Relaxed structures from a DFT study of one NO molecule in hydrogenated amorphous carbon (a-C:H) with 36% H (modelled as C96H54)

They can include metastable forms, forms that only their symmetry keeps from distorting, and reference structures, such as a clean host or a free molecule. Many lattices were held, and may come from another functional. Learned potentials proposed many of the starting structures, and made any amorphous part.

A cell of the film with one added NO (96 C, 54 H, 1 N and 1 O atoms, net moment 1 μB), relaxed in r2SCAN+rVV10:
152
Lattice="10.3738 -0.4074 0.0227 -0.4017 10.5563 0.1752 0.0237 0.1785 10.1646" pbc="T T T"
C 5.767 2.328 0.235
C 5.972 4.828 0.236
C 5.149 7.222 0.178
H 1.225 9.294 0.288
C 3.738 9.315 0.321
C 4.98 3.694 0.377
C 4.971 1.041 0.65
C 3.401 1.399 0.581
H 9.655 5.996 0.677
C 6.174 6.212 0.819
C 0.764 2.201 0.862
H 10.132 2.216 0.937
H 6.657 2.412 0.864
H 7.207 8.912 0.858
H 2.095 6.372 0.953
C 8.713 6.433 1.01
H 3.013 9.675 1.049
H 2.843 0.609 1.097
C 3.164 6.255 1.111
C 4.553 8.327 1.148
C 3.068 2.652 1.276
H 1.244 7.884 1.301
H 0.722 1.25 1.421
C 1.819 3.076 1.459
C 4.089 3.663 1.556
H 1.08 5.104 1.894
C 6.921 8.928 1.913
C 5.407 0.31 1.995
C 3.301 4.926 1.977
H 7.409 1.138 2.11
C 3.703 7.396 2.076
C 5.437 9.289 2.062
C 1.838 4.388 2.227
C 8.576 6.99 2.222
H -0.355 9.486 2.225
C 1.411 8.297 2.28
H 4.73 3.34 2.384
C 6.153 6.439 2.361
H 7.58 9.659 2.389
C 7.215 7.565 2.619
H 4.524 0.293 2.655
C 6.549 0.957 2.77
H 6.554 5.541 2.855
C 2.592 8.083 2.88
C 0.175 8.824 2.924
H 9.434 4.518 2.986
C 4.696 6.691 3.05
C 9.731 7.15 3.123
H 5.208 9.006 3.092
C 3.96 5.306 3.334
H 8.367 2.875 3.436
H 6.904 0.184 3.467
H 4.814 4.654 3.543
C 6.395 2.134 3.684
C 1.785 4.182 3.744
H 7.244 7.783 3.695
H 1.048 0.067 3.778
H 2.113 3.15 3.853
C -0.121 6.617 3.892
C 7.444 2.897 4.007
C 9.781 4.821 3.98
C 0.466 9.572 4.206
H -0.013 3.247 4.272
C 2.704 8.42 4.312
H 4.517 2.998 4.359
C 2.929 4.93 4.401
C 4.859 7.328 4.39
C 0.443 4.231 4.475
H 0.759 6.861 4.484
H 8.906 4.764 4.621
C 5.3 2.312 4.694
H 4.775 1.376 4.893
O 2.369 1.468 4.941
H 5.771 7.089 4.938
H 9.951 9.161 4.869
C 3.872 7.98 5.043
C 1.668 9.075 4.957
C 7.375 3.457 5.406
H 9.053 2.147 5.522
H 7.341 4.553 5.482
N 1.38 1.581 5.592
H 5.556 10.336 5.606
C 3.077 4.685 5.737
H 5.043 5.472 5.776
H 8.792 6.7 5.823
C 6.067 2.841 5.936
C 0.634 4.219 5.976
C 6.694 0.243 6.077
H 3.634 10.399 6.089
C 8.561 2.833 6.221
H 7.729 9.209 6.229
C 1.794 9.452 6.343
C 1.905 4.209 6.543
C 4.383 4.95 6.473
C 4.009 8.342 6.508
H 9.647 0.68 6.609
H 3.799 2.037 6.554
C 7.438 10.196 6.587
H 5.076 8.572 6.665
C 6.506 1.568 6.757
C 9.733 3.717 6.834
C 8.539 6.252 6.779
H -0.261 9.6 6.824
C 3.231 9.634 6.771
C 5.175 3.66 6.947
C 0.755 9.801 7.147
C 8.755 0.505 7.228
H 2.481 1.193 7.337
C 7.93 1.858 7.289
C 9.114 5.024 7.332
C 4.308 2.486 7.399
C 4.064 5.891 7.621
C 3.699 7.303 7.576
H 7.078 7.666 7.578
C 7.642 6.743 7.668
C 5.471 1.583 7.936
C 2.079 3.627 7.913
H 9.808 1.95 7.983
C 2.652 0.63 8.245
C 9.997 2.99 8.174
C 3.357 10.143 8.188
C 5.715 3.89 8.385
C 4.997 0.293 8.511
C 3.355 2.991 8.501
C 1.013 10.331 8.544
C 9.294 -0.09 8.556
C 0.992 3.223 8.608
C 8.641 4.85 8.588
H 8.952 9.376 8.586
C 7.734 2.375 8.724
C 3.383 7.689 8.84
C 6.228 2.547 8.919
C 4.028 5.475 8.911
C 7.603 5.887 8.912
C 0.364 0.643 9.104
C 8.82 3.456 9.085
C 6.439 4.977 9.125
C 4.349 4.04 9.169
H 0.922 8.236 9.227
C 3 9.043 9.238
C 2.739 1.75 9.325
H 8.547 0.008 9.351
H 8 1.561 9.402
C 1.458 9.171 9.434
C 1.177 2.048 9.539
H 5.646 7.868 9.473
C 4.988 0.107 9.834
C 3.852 6.643 9.868
H 7.549 7.755 9.924
H 0.266 0.188 10.096
H 9.027 3.421 10.157
C 7.585 6.711 10.249

A cell of the film with one added NO (96 C, 54 H, 1 N and 1 O atoms, net moment 1 μB), relaxed in r2SCAN+rVV10:
152
Lattice="10.5787 -0.1327 0.0461 -0.1333 10.3757 0.0288 0.0463 0.0286 10.0844" pbc="T T T"
C 0.397 3.868 0.127
C 8.764 4.69 0.084
C 3.672 1.174 0.18
C 4.026 6.95 0.174
H 6.412 7.847 0.317
H 5.595 3.57 0.436
H 4.93 6.369 0.374
C 10.248 1.015 0.5
C 2.921 3.522 0.52
C 1.514 6.799 0.462
C 8.543 9.339 0.537
C 8.02 2.487 0.642
C 2.826 6.045 0.626
C 0.031 6.371 0.63
C 1.478 3.023 0.652
H 5.635 0.607 0.766
C 1.254 1.677 0.782
C 7.663 3.95 0.824
C 10.122 4.798 0.811
C 2.523 0.87 0.927
H 7.162 1.858 0.903
C 4.076 8.304 0.908
C 2.644 8.822 0.92
C 9.649 10.019 0.956
H 8.371 8.405 1.067
H 0.649 8.567 1.053
C 9.267 1.929 1.362
C 1.509 7.979 1.382
H 4.496 4.493 1.646
H 3.011 5.785 1.649
H 10.213 6.711 1.582
H 9.837 2.719 1.835
H 10.152 9.63 1.837
C 2.445 10.035 1.757
H 4.456 2.77 1.871
C 3.823 3.662 1.865
H 7.503 4.305 1.851
H 9.994 4.593 1.884
H 4.564 8.273 1.887
H 8.916 1.312 2.197
H 9.046 8.373 2.668
H 1.205 5.44 2.823
C 1.268 7.694 2.88
H 0.207 7.816 3.068
C 2.273 9.922 3.102
C 1.714 6.332 3.178
N 6.283 0.313 3.289
C 3.447 3.808 3.335
H 6.56 7.906 3.274
H 7.387 6.356 3.4
H 2.26 0.467 3.641
C 8.672 8.086 3.634
O 6.178 1.365 3.791
C 2.902 6.282 3.777
C 7.366 7.381 3.808
H 3.543 2.873 3.892
H 4.204 8.055 3.909
C 2.046 8.596 3.86
C 3.387 4.914 4.105
H 9.535 5.443 4.392
C 3.269 7.689 4.351
H 9.84 2.865 4.463
H 5.18 6.075 4.566
H 8.125 3.167 4.707
C 9.262 8.402 4.791
C 9.122 3.341 5.147
H 5.613 8.878 5.077
C 10.383 9.306 5.111
C 1.222 8.911 5.199
C 9.355 4.837 5.281
H 1.533 5.402 5.323
C 7.164 7.388 5.338
H 0.583 6.878 5.438
C 3.6 4.98 5.597
C 4.902 5.892 5.609
H 7.097 6.361 5.683
C 10.116 0.025 5.809
C 5.965 8.192 5.857
H 5.692 5.263 6.001
C 3.467 7.787 5.952
C 8.425 7.978 5.957
C 2.115 9.818 5.99
H 4.561 3.037 6.054
C 2.261 5.511 6.115
C 1.009 7.597 6.139
C 0.514 1.148 6.192
C 1.819 0.775 6.276
C 4.855 7.238 6.333
C 8.754 0.123 6.379
C 3.259 9.211 6.406
H 5.626 0.5 6.509
H 0.803 3.248 6.472
C 3.975 3.854 6.467
C 9.222 5.356 6.516
H 2.547 1.5 6.64
C 9.228 2.779 6.582
H 6.771 3.843 6.589
C 2.354 6.93 6.638
C 7.917 9.328 6.62
H 7.352 1.681 6.762
C 0.101 2.474 6.813
H 1.865 4.883 6.911
C 9.183 6.912 6.894
C 8.397 1.489 6.996
C 6.467 9.041 7.084
H 5.76 2.262 7.172
C -0.063 7.776 7.219
H 10.248 8.705 7.32
C 8.76 4.122 7.432
C 5.474 10.21 7.411
C 7.232 4.161 7.528
C 4.007 9.762 7.574
H 6.941 5.199 7.693
H 3.626 0.319 7.811
C 3.806 3.985 7.809
H 8.617 6.891 7.815
C 5.199 7.068 7.873
H 5.482 6.028 8.037
C 2.758 6.67 8.188
C 6.37 8.012 8.247
C 5.682 2.249 8.256
C 0.302 2.296 8.319
H 7.276 7.419 8.263
H 1.35 2.042 8.494
H 10.305 0.079 8.622
C 8.502 1.346 8.578
C 4.355 2.879 8.617
C 3.093 5.09 8.556
C 0.358 7.41 8.587
C 5.928 0.76 8.674
C 6.808 3.272 8.732
C 4.008 7.359 8.71
C 3.805 8.866 8.807
C 9.113 3.834 8.903
C 7.396 0.43 9.026
C 10.006 1.062 9.006
C 10.481 3.361 9.112
C 1.731 7.409 9.117
H 1.749 9.687 9.13
C 8.138 2.641 9.2
C 2.401 8.865 9.439
H 9.016 7.118 9.483
C 10.071 6.939 9.577
C 6.277 8.668 9.663
C 3.713 2.533 9.759
H 6.182 5.111 9.801
C 7.439 9.669 9.761
C 2.954 4.87 9.881
H 8.392 5.685 9.925
C 4.812 9.228 9.936
C 5.022 0.374 10.008
C 6.469 4.078 10.017

A cell of the film with one added NO (96 C, 54 H, 1 N and 1 O atoms, net moment 1 μB), relaxed in r2SCAN+rVV10:
152
Lattice="10.5787 -0.1327 0.0461 -0.1333 10.3757 0.0288 0.0463 0.0286 10.0844" pbc="T T T"
C 0.398 3.859 0.124
C 8.766 4.68 0.082
C 3.675 1.165 0.179
C 4.03 6.941 0.172
H 6.416 7.838 0.312
H 5.598 3.557 0.433
H 4.934 6.361 0.371
C 10.251 1.006 0.494
C 2.922 3.513 0.518
C 1.517 6.789 0.459
C 8.553 9.325 0.522
C 8.022 2.477 0.638
C 1.48 3.014 0.649
C 2.83 6.036 0.623
C 0.033 6.36 0.626
H 5.638 0.599 0.767
C 1.256 1.668 0.777
C 7.665 3.94 0.822
C 10.124 4.788 0.809
C 2.525 0.861 0.925
H 7.164 1.849 0.898
C 4.08 8.296 0.905
C 2.647 8.812 0.917
C 9.657 10.007 0.944
H 8.39 8.384 1.045
H 0.653 8.556 1.051
C 9.268 1.917 1.357
C 1.512 7.968 1.38
H 4.499 4.478 1.649
H 3.015 5.777 1.647
H 10.215 6.703 1.577
H 9.838 2.707 1.832
H 7.505 4.292 1.849
H 10.165 9.617 1.821
C 2.444 10.025 1.754
H 4.45 2.755 1.87
C 3.822 3.651 1.866
H 9.996 4.584 1.883
H 4.568 8.265 1.884
H 8.917 1.298 2.191
H 9.058 8.377 2.664
H 1.211 5.428 2.819
C 1.271 7.681 2.877
H 0.209 7.8 3.064
C 2.268 9.912 3.098
C 1.721 6.321 3.173
C 3.442 3.797 3.333
H 6.567 7.951 3.271
H 7.361 6.382 3.369
O 6.013 0.945 3.528
H 2.251 0.456 3.637
C 8.682 8.085 3.628
C 2.907 6.272 3.775
C 7.365 7.399 3.795
H 3.509 2.859 3.892
H 4.206 8.047 3.906
C 2.047 8.586 3.857
C 3.391 4.905 4.105
N 6.049 1.925 4.165
C 3.271 7.681 4.348
H 9.537 5.439 4.388
H 9.857 2.862 4.462
H 5.184 6.064 4.562
H 8.139 3.16 4.695
C 9.267 8.395 4.786
C 9.134 3.336 5.142
H 5.611 8.88 5.076
C 10.388 9.299 5.108
C 1.225 8.902 5.196
C 9.359 4.832 5.277
H 1.535 5.393 5.321
C 7.165 7.389 5.325
H 0.586 6.87 5.435
C 3.603 4.971 5.597
C 4.907 5.884 5.606
H 7.098 6.357 5.657
C 10.12 0.018 5.804
C 3.469 7.779 5.949
C 5.966 8.189 5.853
H 5.696 5.255 6
C 8.428 7.971 5.951
C 2.119 9.81 5.987
H 4.557 3.025 6.054
C 2.264 5.503 6.112
C 1.012 7.588 6.136
C 0.519 1.141 6.188
C 1.823 0.767 6.273
C 4.858 7.231 6.329
C 8.758 0.116 6.373
C 3.262 9.203 6.404
H 5.628 0.494 6.509
H 0.807 3.241 6.468
C 3.976 3.845 6.466
C 9.223 5.349 6.513
H 2.552 1.491 6.636
C 9.232 2.772 6.578
H 6.774 3.831 6.584
C 2.356 6.922 6.635
C 7.921 9.321 6.615
H 7.355 1.675 6.756
C 0.105 2.467 6.809
H 1.868 4.875 6.909
C 9.183 6.905 6.889
C 8.4 1.482 6.99
C 6.47 9.034 7.081
H 5.761 2.253 7.168
C -0.061 7.767 7.215
H 10.251 8.697 7.317
C 8.762 4.115 7.428
C 5.477 10.203 7.41
C 7.234 4.152 7.523
C 4.01 9.754 7.572
H 6.941 5.19 7.687
H 3.629 0.31 7.809
C 3.809 3.978 7.808
H 8.618 6.885 7.81
C 5.202 7.061 7.869
H 5.486 6.021 8.032
C 2.761 6.662 8.185
C 6.373 8.004 8.242
C 5.685 2.24 8.253
C 0.305 2.289 8.315
H 7.279 7.411 8.258
H 1.353 2.035 8.491
H 10.31 0.073 8.615
C 8.505 1.339 8.573
C 4.358 2.87 8.616
C 3.096 5.082 8.554
C 0.361 7.4 8.583
C 5.931 0.752 8.672
C 6.81 3.264 8.728
C 4.012 7.351 8.707
C 3.808 8.858 8.805
C 9.114 3.827 8.9
C 7.4 0.422 9.022
C 10.009 1.055 9
C 10.483 3.354 9.108
C 1.734 7.4 9.113
H 1.752 9.678 9.127
C 8.14 2.632 9.196
C 2.403 8.856 9.437
H 9.02 7.102 9.475
C 10.075 6.925 9.571
C 6.281 8.66 9.658
C 3.716 2.524 9.758
H 6.182 5.101 9.801
C 7.445 9.659 9.755
C 2.957 4.862 9.879
H 8.393 5.675 9.926
C 4.816 9.219 9.934
C 5.026 0.365 10.008
C 6.471 4.068 10.015

A cell of the film with one added NO (96 C, 54 H, 1 N and 1 O atoms, net moment 1 μB), relaxed in r2SCAN+rVV10:
152
Lattice="10.5787 -0.1327 0.0461 -0.1333 10.3757 0.0288 0.0463 0.0286 10.0844" pbc="T T T"
C 0.412 3.855 0.111
C 8.771 4.667 0.112
C 3.69 1.172 0.175
C 4.028 6.946 0.16
H 6.412 7.835 0.311
H 4.935 6.368 0.355
C 1.518 6.787 0.449
C 10.273 1.002 0.476
C 2.935 3.518 0.506
H 5.63 3.478 0.488
C 8.566 9.32 0.512
C 1.497 3.01 0.624
C 2.833 6.037 0.61
C 0.039 6.351 0.616
C 8.046 2.457 0.656
H 5.647 0.595 0.77
C 1.275 1.664 0.752
C 10.142 4.778 0.816
C 2.543 0.863 0.919
H 7.196 1.82 0.918
C 7.683 3.914 0.857
C 4.074 8.297 0.896
C 2.64 8.812 0.905
C 9.674 10.003 0.924
H 8.41 8.378 1.035
H 0.648 8.548 1.046
C 9.304 1.907 1.355
C 1.511 7.965 1.372
H 4.532 4.493 1.588
H 3.02 5.774 1.631
H 10.215 6.7 1.563
C 2.456 10.023 1.745
H 9.873 2.705 1.815
H 4.49 2.77 1.837
C 3.866 3.669 1.843
H 10.185 9.614 1.8
H 7.534 4.258 1.889
H 10.037 4.575 1.892
H 4.555 8.262 1.878
H 8.976 1.29 2.2
H 9.067 8.399 2.662
H 1.259 5.43 2.793
C 1.283 7.678 2.871
H 0.221 7.782 3.067
C 2.309 9.904 3.091
C 1.754 6.323 3.16
C 3.553 3.834 3.319
H 7.335 6.424 3.346
H 6.569 8.005 3.268
H 2.351 0.446 3.635
C 8.684 8.103 3.622
C 2.939 6.289 3.763
C 7.358 7.435 3.784
C 2.057 8.589 3.847
N 0.933 2.115 3.906
H 3.66 2.902 3.878
O 0.91 3.293 3.893
H 4.216 8.073 3.909
C 3.455 4.935 4.085
C 3.282 7.696 4.345
H 9.365 2.808 4.375
H 9.37 5.408 4.368
H 5.211 6.095 4.569
C 9.267 8.403 4.785
H 7.793 3.255 4.982
H 5.61 8.908 5.084
C 10.386 9.306 5.108
C 8.875 3.342 5.186
C 1.225 8.911 5.188
C 9.221 4.819 5.273
H 1.567 5.401 5.29
C 7.161 7.412 5.314
H 0.59 6.87 5.42
C 3.637 4.992 5.583
C 4.925 5.912 5.609
H 7.094 6.378 5.636
C 10.108 0.027 5.797
C 3.472 7.797 5.945
C 8.425 7.981 5.946
C 5.967 8.21 5.854
H 4.599 3.048 6.045
H 5.718 5.293 6.011
C 2.109 9.829 5.979
C 0.495 1.169 6.149
C 2.288 5.511 6.088
C 1.013 7.589 6.124
C 1.812 0.789 6.245
C 4.862 7.254 6.33
C 8.752 0.121 6.378
H 0.748 3.277 6.428
C 3.255 9.22 6.404
H 5.634 0.505 6.512
C 4.006 3.862 6.453
C 9.187 5.349 6.512
H 2.54 1.52 6.598
C 9.167 2.776 6.587
C 2.361 6.928 6.624
C 7.921 9.325 6.619
H 6.719 3.91 6.659
H 7.331 1.648 6.79
C 0.063 2.49 6.772
H 1.89 4.876 6.88
C 9.178 6.908 6.88
C 8.38 1.477 7.013
C 6.473 9.044 7.085
H 5.79 2.267 7.181
C -0.062 7.762 7.205
H 10.253 8.693 7.312
C 5.479 10.212 7.413
C 8.739 4.124 7.455
C 7.217 4.184 7.589
C 4.006 9.769 7.57
H 3.629 0.327 7.811
C 3.822 3.984 7.795
H 6.955 5.221 7.803
H 8.616 6.897 7.803
C 5.201 7.074 7.865
H 5.48 6.032 8.025
C 2.762 6.666 8.173
C 6.373 8.01 8.243
C 5.696 2.245 8.264
C 0.293 2.304 8.283
H 7.279 7.416 8.255
H 1.347 2.055 8.436
C 3.103 5.085 8.539
H 10.318 0.079 8.592
C 8.507 1.334 8.583
C 4.368 2.877 8.607
C 0.36 7.391 8.571
C 5.936 0.755 8.678
C 4.009 7.36 8.698
C 6.812 3.261 8.767
C 3.804 8.866 8.8
C 9.113 3.828 8.916
C 7.402 0.419 9.032
C 10.017 1.059 8.985
C 10.485 3.36 9.097
C 1.733 7.4 9.103
H 1.745 9.681 9.12
C 8.148 2.626 9.214
C 2.397 8.858 9.428
H 9.019 7.063 9.456
C 10.076 6.902 9.556
C 3.727 2.53 9.749
C 6.281 8.659 9.66
C 7.448 9.655 9.758
C 2.962 4.864 9.864
H 6.147 5.056 9.88
C 4.816 9.223 9.931
C 5.034 0.369 10.009
H 8.389 5.663 9.975
C 6.475 4.03 10.069

A cell of the film with one added NO (96 C, 54 H, 1 N and 1 O atoms, net moment 1 μB), relaxed in r2SCAN+rVV10:
152
Lattice="10.5787 -0.1327 0.0461 -0.1333 10.3757 0.0288 0.0463 0.0286 10.0844" pbc="T T T"
C 0.433 3.854 0.122
C 8.793 4.666 0.112
C 3.715 1.162 0.193
C 4.055 6.937 0.178
H 6.442 7.826 0.326
H 4.961 6.359 0.376
C 10.293 0.998 0.489
C 2.955 3.508 0.52
H 5.641 3.499 0.485
C 1.543 6.782 0.465
C 8.59 9.315 0.529
C 1.516 3.003 0.632
C 2.858 6.03 0.625
C 0.061 6.35 0.632
C 8.065 2.457 0.661
H 5.677 0.585 0.783
C 1.294 1.658 0.757
C 10.16 4.777 0.822
C 2.562 0.857 0.932
H 7.213 1.821 0.924
C 7.702 3.916 0.857
C 4.102 8.289 0.914
C 2.668 8.807 0.923
C 9.695 10 0.942
H 8.431 8.376 1.056
H 0.674 8.546 1.061
C 9.322 1.908 1.363
C 1.537 7.962 1.386
H 4.533 4.477 1.649
H 3.047 5.768 1.647
H 10.24 6.695 1.581
H 9.892 2.709 1.816
H 10.203 9.615 1.823
C 2.476 10.02 1.764
H 4.48 2.751 1.88
C 3.857 3.65 1.87
H 7.552 4.263 1.888
H 10.051 4.571 1.897
H 4.584 8.254 1.896
H 8.993 1.296 2.212
H 9.09 8.372 2.674
H 1.288 5.439 2.76
C 1.309 7.677 2.887
H 0.246 7.778 3.081
C 2.323 9.902 3.11
C 1.777 6.319 3.155
C 3.485 3.804 3.339
H 6.595 7.96 3.28
H 7.377 6.387 3.372
N 1.126 3.393 3.615
C 8.71 8.081 3.636
H 2.348 0.438 3.661
O 0.973 2.225 3.658
C 2.949 6.276 3.784
C 7.389 7.403 3.801
H 3.616 2.878 3.903
H 4.237 8.046 3.924
C 2.081 8.581 3.868
C 3.438 4.92 4.117
H 9.511 2.795 4.407
H 9.458 5.4 4.384
C 3.302 7.68 4.367
H 5.228 6.073 4.575
C 9.294 8.388 4.796
H 7.9 3.224 4.919
H 5.636 8.884 5.093
C 10.413 9.293 5.119
C 8.968 3.326 5.186
C 1.252 8.899 5.207
C 9.295 4.808 5.284
H 1.574 5.384 5.321
C 7.19 7.39 5.332
H 0.614 6.859 5.438
C 3.646 4.971 5.604
C 4.944 5.888 5.617
H 7.123 6.357 5.661
C 10.139 0.01 5.817
C 5.993 8.189 5.866
H 5.734 5.263 6.015
C 3.496 7.779 5.962
C 8.453 7.965 5.96
C 2.137 9.805 6.01
H 4.601 3.021 6.063
C 2.299 5.499 6.115
C 1.038 7.578 6.141
C 0.53 1.132 6.205
C 1.833 0.758 6.307
C 4.886 7.233 6.341
C 8.779 0.106 6.391
H 0.789 3.245 6.434
C 3.286 9.202 6.42
H 5.658 0.489 6.525
C 4.015 3.841 6.471
C 9.226 5.336 6.523
C 9.209 2.761 6.597
H 6.759 3.872 6.647
C 2.386 6.916 6.642
C 7.947 9.311 6.63
H 2.559 1.484 6.671
H 7.362 1.642 6.792
C 0.1 2.469 6.793
H 1.903 4.865 6.908
C 9.208 6.894 6.895
C 8.41 1.466 7.019
C 6.498 9.028 7.096
H 5.806 2.251 7.191
C -0.036 7.754 7.22
H 10.277 8.684 7.324
C 5.505 10.197 7.426
C 8.769 4.11 7.458
C 7.245 4.164 7.579
C 4.036 9.751 7.586
H 3.658 0.309 7.824
C 3.842 3.971 7.813
H 6.972 5.202 7.774
H 8.644 6.879 7.817
C 5.228 7.057 7.879
H 5.506 6.016 8.043
C 2.788 6.657 8.191
C 5.717 2.233 8.274
C 0.32 2.298 8.303
H 7.305 7.402 8.269
C 6.399 7.996 8.256
H 1.371 2.048 8.464
H 10.343 0.075 8.608
C 8.531 1.327 8.593
C 4.391 2.865 8.624
C 3.128 5.077 8.557
C 0.387 7.388 8.588
C 5.962 0.744 8.69
C 4.037 7.348 8.715
C 6.834 3.253 8.767
C 3.834 8.855 8.816
C 9.135 3.821 8.922
C 7.428 0.411 9.043
C 10.04 1.053 9
C 10.507 3.355 9.109
C 1.76 7.394 9.12
H 1.777 9.674 9.133
C 8.169 2.62 9.22
C 2.428 8.851 9.444
H 9.045 7.075 9.476
C 10.101 6.907 9.575
C 6.309 8.649 9.673
C 3.754 2.52 9.768
C 7.475 9.646 9.769
C 2.988 4.856 9.882
H 6.183 5.064 9.866
C 4.843 9.212 9.947
C 5.06 0.358 10.025
H 8.413 5.662 9.968
C 6.497 4.035 10.065

A cell of the film with one added NO (96 C, 54 H, 1 N and 1 O atoms, net moment 1 μB), relaxed in r2SCAN+rVV10:
152
Lattice="10.5787 -0.1327 0.0461 -0.1333 10.3757 0.0288 0.0463 0.0286 10.0844" pbc="T T T"
C 0.363 3.878 0.133
C 8.73 4.699 0.092
C 3.641 1.185 0.191
C 3.994 6.961 0.183
H 6.38 7.858 0.329
H 5.563 3.575 0.446
H 4.898 6.381 0.383
C 10.217 1.025 0.504
C 2.887 3.533 0.527
C 1.481 6.808 0.47
C 8.521 9.342 0.534
C 2.795 6.055 0.633
C -0.002 6.379 0.637
C 7.987 2.495 0.651
C 1.445 3.034 0.657
H 5.601 0.616 0.78
C 1.221 1.688 0.786
C 7.63 3.959 0.833
C 10.089 4.807 0.819
C 2.489 0.881 0.934
H 7.128 1.868 0.911
C 4.043 8.316 0.915
C 2.611 8.832 0.928
C 9.624 10.026 0.954
H 8.359 8.401 1.056
H 0.617 8.574 1.06
C 9.234 1.935 1.369
C 1.477 7.987 1.39
H 10.179 6.721 1.588
H 4.463 4.499 1.657
H 2.979 5.794 1.657
H 9.804 2.725 1.844
H 10.134 9.636 1.831
C 2.404 10.045 1.763
H 4.41 2.775 1.886
C 3.784 3.673 1.876
H 7.471 4.314 1.86
H 9.962 4.602 1.892
H 4.532 8.287 1.895
H 8.884 1.316 2.203
H 9.017 8.412 2.677
H 1.175 5.451 2.835
C 1.234 7.703 2.888
H 0.172 7.823 3.074
C 2.223 9.935 3.106
C 1.684 6.344 3.186
C 3.4 3.823 3.342
H 6.532 7.971 3.285
O 5.876 0.706 3.386
H 7.33 6.406 3.377
H 2.201 0.48 3.641
C 8.645 8.111 3.64
C 2.872 6.297 3.784
C 7.331 7.421 3.807
H 3.468 2.885 3.896
H 4.171 8.072 3.913
C 2.008 8.61 3.866
C 3.355 4.93 4.113
N 5.052 1.038 4.152
H 9.491 5.451 4.396
C 3.236 7.705 4.357
H 9.8 2.873 4.469
H 5.149 6.087 4.574
H 8.085 3.17 4.716
C 9.234 8.414 4.799
H 5.58 8.894 5.092
C 10.354 9.319 5.122
C 9.083 3.349 5.154
C 1.191 8.926 5.208
C 9.315 4.846 5.286
H 1.5 5.418 5.331
C 7.133 7.406 5.337
H 0.554 6.895 5.444
C 3.567 4.993 5.606
C 4.871 5.904 5.617
H 7.067 6.373 5.667
C 10.085 0.037 5.819
C 5.935 8.205 5.868
H 5.66 5.275 6.011
C 3.437 7.802 5.957
C 8.396 7.988 5.963
C 2.088 9.836 5.992
H 4.514 3.04 6.059
C 2.229 5.526 6.122
C 0.979 7.611 6.149
C 0.483 1.16 6.198
C 1.791 0.79 6.277
C 4.825 7.251 6.341
C 8.724 0.132 6.389
C 3.236 9.229 6.407
H 5.601 0.508 6.525
H 0.768 3.26 6.476
C 3.939 3.865 6.473
C 9.187 5.364 6.522
H 2.519 1.517 6.636
C 9.192 2.788 6.59
H 6.735 3.853 6.599
C 2.323 6.945 6.646
C 7.889 9.337 6.63
H 7.318 1.688 6.77
C 0.067 2.486 6.818
H 1.831 4.899 6.919
C 9.15 6.921 6.9
C 8.363 1.498 7.005
C 6.439 9.049 7.097
H 5.725 2.269 7.18
C 10.482 7.652 7.273
H 10.212 8.714 7.331
C 8.726 4.131 7.44
C 5.447 10.219 7.426
C 7.197 4.171 7.537
C 3.978 9.775 7.581
H 6.907 5.21 7.703
H 3.598 0.332 7.818
C 3.773 3.996 7.816
H 8.584 6.9 7.82
C 5.167 7.079 7.881
H 5.448 6.038 8.045
C 2.727 6.682 8.196
C 0.27 2.308 8.324
C 5.649 2.258 8.265
H 7.245 7.424 8.276
C 6.34 8.019 8.258
H 1.318 2.055 8.499
H 10.274 0.091 8.626
C 8.47 1.356 8.586
C 4.322 2.888 8.625
C 3.062 5.101 8.563
C 0.326 7.418 8.594
C 5.897 0.77 8.686
C 6.774 3.282 8.74
C 3.976 7.37 8.718
C 3.772 8.878 8.815
C 9.079 3.844 8.911
C 7.365 0.44 9.037
C 9.974 1.074 9.011
C 10.448 3.373 9.117
C 1.699 7.419 9.124
H 1.716 9.698 9.138
C 8.105 2.65 9.208
C 2.368 8.875 9.446
H 8.984 7.121 9.486
C 10.039 6.944 9.582
C 6.246 8.678 9.673
C 3.681 2.544 9.769
H 6.146 5.118 9.812
C 7.41 9.677 9.769
C 2.922 4.881 9.888
H 8.358 5.694 9.936
C 4.781 9.239 9.945
C 4.992 0.385 10.02
C 6.435 4.086 10.027
